Relaxed surfaces of GaTi3Co4 (P4/mmm)

Miller indices refer to the conventional cell with roughly a = 4.2 Å, c = 5.9 Å. A slab's termination, or an adsorbate's site, needn't be the most stable one. Unless it was free, the lattice is the bulk crystal's, which may come from another functional.

A (113) slab (28 Co, 7 Ga and 21 Ti atoms, net moment 16.8 μB), relaxed in r2SCAN with the first 20 atoms held:
56
Lattice="5.8991 0 0 2.9496 10.6382 0 0 0 25.729" pbc="T T F"
Co 4.424 5.339 11.057
Co 7.374 5.339 11.057
Ti 2.95 7.37 11.443
Ti 5.899 7.37 11.443
Co 4.424 9.401 11.83
Co 7.374 9.401 11.83
Ga 2.95 0.825 12.262
Ti 5.899 0.825 12.262
Co 1.475 2.886 12.694
Co 4.424 2.886 12.694
Ti 2.95 4.917 13.081
Ti 5.899 4.917 13.081
Co 4.424 6.948 13.467
Co 7.374 6.948 13.467
Ga 2.95 9.009 13.899
Ti 5.899 9.009 13.899
Co 1.475 0.433 14.331
Co 4.424 0.433 14.331
Ti 2.95 2.464 14.718
Ti 5.899 2.464 14.718
Ti 2.95 8.17 7.457
Ga 5.899 8.291 7.474
Co 4.397 10.22 7.937
Co 7.402 10.22 7.937
Ti 2.95 1.652 8.049
Ti 5.899 1.729 8.158
Co 1.559 3.582 8.726
Co 4.34 3.582 8.726
Ti 5.899 5.655 8.931
Ga 2.95 5.664 9.003
Co 4.409 7.745 9.424
Co 7.389 7.745 9.424
Ti 2.95 9.845 9.793
Ti 5.899 9.879 9.838
Co 1.459 1.234 10.174
Co 4.44 1.234 10.174
Ti 2.95 3.24 10.631
Ga 5.899 3.283 10.646
Co 1.457 4.505 15.086
Co 4.442 4.505 15.086
Ti 2.95 6.59 15.517
Ga 5.899 6.562 15.488
Co 4.439 8.599 15.946
Co 7.359 8.599 15.946
Ti 2.95 0.044 16.448
Ti 2.95 10.629 16.369
Co 1.46 2.096 16.659
Co 4.439 2.096 16.659
Ga 2.95 4.119 17.146
Ti 5.899 4.214 17.143
Co 4.342 6.216 17.405
Co 7.457 6.216 17.405
Ti 5.899 8.095 17.928
Ti 2.95 8.164 18.049
Co 4.441 10.135 18.256
Co 7.358 10.135 18.256
